Relaxed structures from a DFT study of the 180° domain wall on (10-10) in wurtzite Al0.917Sc0.083N

They can include metastable forms and reference structures, such as a clean host or a free molecule. Learned potentials proposed many of the starting structures, and made any amorphous part.

The alloy with the wall at one place (Al99N108Sc9), relaxed in r2SCAN+rVV10:
216
Lattice="9.986 0 0 0 9.4217 0 0.0438 1.5666 24.5346" pbc="T T T"
N 2.649 8.53 0.927
N 7.693 8.546 0.93
Sc 9.822 8.545 0.927
N 2.752 2.282 0.96
Al 4.673 2.278 0.958
N 7.737 2.269 0.967
Al 9.662 2.293 0.972
Al 4.686 5.394 0.962
N 7.756 5.402 0.951
Al 9.675 5.377 0.976
Al 4.649 8.545 0.956
N 2.788 5.406 1.08
Al 2.191 0.715 1.832
N 5.248 0.704 1.797
Al 7.146 0.693 1.807
N 0.267 3.833 1.849
N 5.278 3.833 1.833
Al 7.163 3.837 1.823
N 5.249 6.97 1.812
Al 7.157 6.977 1.812
N 0.317 0.837 1.927
Al 2.165 3.843 1.853
N 0.32 6.835 1.929
Al 2.193 6.947 1.903
N 2.825 0.557 3.584
Al 4.703 0.671 3.602
N 7.731 0.705 3.627
N 7.729 3.842 3.631
N 2.81 3.94 3.612
Al 4.691 3.862 3.64
Al 4.678 6.963 3.624
N 7.765 6.96 3.627
Al 9.627 0.725 3.673
Al 9.635 3.842 3.659
Al 9.659 6.939 3.68
N 2.778 6.984 3.695
N 5.332 8.531 4.401
Al 7.156 2.273 4.537
Al 7.17 5.405 4.536
N 0.228 8.549 4.543
Al 7.204 8.538 4.506
Sc 2.239 2.248 4.581
N 0.161 2.282 4.585
N 5.209 2.26 4.559
N 0.271 5.387 4.578
Al 2.179 5.423 4.56
N 5.269 5.415 4.557
Al 2.146 8.524 4.551
N 7.737 2.292 6.337
N 7.772 5.384 6.323
Al 4.699 2.297 6.421
Al 9.633 2.284 6.387
N 2.763 5.402 6.366
Al 4.674 5.379 6.37
Al 9.667 5.391 6.369
Sc 4.744 8.549 6.364
N 7.71 8.547 6.363
Al 9.656 8.55 6.369
N 2.657 8.559 6.375
N 2.814 2.267 6.546
N 0.248 0.706 7.268
Al 2.15 0.695 7.322
Al 7.196 0.749 7.264
N 0.268 3.838 7.288
Al 7.172 3.848 7.258
Al 2.177 3.857 7.31
N 5.277 3.853 7.282
N 5.308 6.846 7.346
Al 7.197 6.916 7.251
N 0.252 6.97 7.256
Al 2.15 6.965 7.259
N 5.317 0.813 7.367
N 7.826 0.831 9.019
N 7.82 6.843 9.008
N 2.731 0.692 9.126
Al 4.648 0.727 9.12
Al 9.698 0.735 9.082
Al 4.677 3.848 9.085
N 7.763 3.843 9.059
Al 9.665 3.845 9.089
N 2.777 3.871 9.087
Al 4.649 6.943 9.102
Al 9.694 6.938 9.069
N 2.737 6.96 9.056
N 0.285 2.29 9.995
Al 2.185 2.314 9.972
N 5.268 2.287 9.992
Al 7.169 2.307 9.957
N 0.29 5.396 9.995
Al 2.187 5.407 10.001
N 5.259 5.399 10.014
Al 7.167 5.375 9.964
N 0.21 8.543 9.996
Al 2.163 8.512 9.975
N 5.178 8.542 9.975
Sc 7.254 8.546 9.985
N 2.823 2.414 11.726
N 2.795 8.411 11.735
Al 4.704 2.317 11.788
N 7.736 2.286 11.764
Al 9.646 2.283 11.789
N 2.776 5.408 11.805
Al 4.678 5.401 11.813
N 7.767 5.399 11.756
Al 9.671 5.405 11.79
Al 4.682 8.509 11.795
Al 9.667 8.543 11.848
N 7.772 8.546 11.981
N 0.263 3.84 12.701
Al 2.17 3.871 12.691
N 5.288 3.852 12.713
Al 7.185 3.852 12.688
Al 2.185 6.941 12.699
Al 7.171 6.919 12.71
N 0.293 6.963 12.695
N 5.269 6.961 12.717
N 0.201 10.14 12.697
Sc 2.265 10.132 12.698
N 5.199 10.126 12.701
Al 7.154 10.17 12.715
N 7.832 6.793 14.442
N 2.775 3.842 14.5
Al 4.668 3.843 14.503
N 7.779 3.848 14.489
Al 9.67 3.836 14.52
Al 9.698 6.921 14.496
N 2.757 6.977 14.524
Al 4.667 6.971 14.531
Al 9.669 10.183 14.515
N 7.791 10.3 14.469
Al 4.679 10.12 14.558
N 2.801 10.115 14.68
N 0.298 2.29 15.406
Al 2.218 2.293 15.426
N 5.223 2.286 15.386
Al 7.145 2.347 15.369
N 0.285 5.388 15.394
Al 2.196 5.395 15.395
N 5.258 5.391 15.38
Al 7.186 5.361 15.396
N 0.174 8.548 15.396
Al 2.176 8.535 15.426
N 5.224 8.545 15.386
Sc 7.341 8.522 15.378
N 7.214 2.411 17.229
Al 0.391 2.284 17.296
N 2.317 2.289 17.302
Al 5.312 2.306 17.28
Al 0.357 5.392 17.282
N 2.268 5.387 17.286
Al 5.34 5.398 17.263
N 7.271 5.411 17.3
Al 0.354 8.546 17.307
N 2.262 8.543 17.302
Al 5.309 8.529 17.263
N 7.204 8.422 17.398
N 4.684 6.96 18.021
Al 2.826 6.96 18.133
Al 2.87 3.846 18.171
N 9.751 3.838 18.165
N 4.759 3.858 18.194
Al 7.853 3.87 18.171
Al 7.886 6.923 18.212
N 9.784 6.96 18.167
Al 2.869 10.126 18.151
N 4.803 10.123 18.184
N 9.852 10.132 18.169
Sc 7.783 10.155 18.225
Al 0.367 3.832 19.968
N 2.261 3.815 19.956
Al 5.363 3.808 20.01
N 7.274 3.826 20
Al 0.379 6.96 19.984
N 2.323 6.966 19.994
Sc 5.289 6.973 19.991
N 7.368 6.951 20.032
Al 0.393 10.131 19.985
N 2.288 10.146 19.956
Al 5.331 10.148 20.056
N 7.214 10.123 20.193
N 9.777 8.539 20.838
Al 2.861 2.276 20.882
N 4.755 2.281 20.917
N 9.766 2.281 20.866
Al 2.846 5.339 20.883
Al 7.883 5.381 20.912
N 9.781 5.39 20.883
Al 7.874 8.533 20.934
Al 2.841 8.6 20.87
Al 7.859 2.282 20.951
N 4.734 5.277 20.983
N 4.716 8.659 20.991
N 2.216 5.25 22.638
Al 0.344 8.574 22.638
N 2.207 8.692 22.617
Al 0.38 2.284 22.668
N 2.275 2.271 22.699
Al 5.36 2.272 22.73
N 7.249 2.288 22.744
Al 0.352 5.351 22.695
N 7.299 5.393 22.727
N 7.282 8.522 22.741
Al 5.387 5.378 22.752
Al 5.377 8.559 22.76
N 9.726 10.133 23.419
Al 2.875 3.803 23.588
N 4.798 3.826 23.617
Al 7.855 3.826 23.618
N 9.771 3.812 23.603
Sc 2.719 6.977 23.588
N 4.851 6.965 23.61
Al 7.874 6.965 23.602
N 9.864 6.975 23.588
Al 2.861 10.144 23.557
N 4.782 10.128 23.615
Al 7.832 10.123 23.574
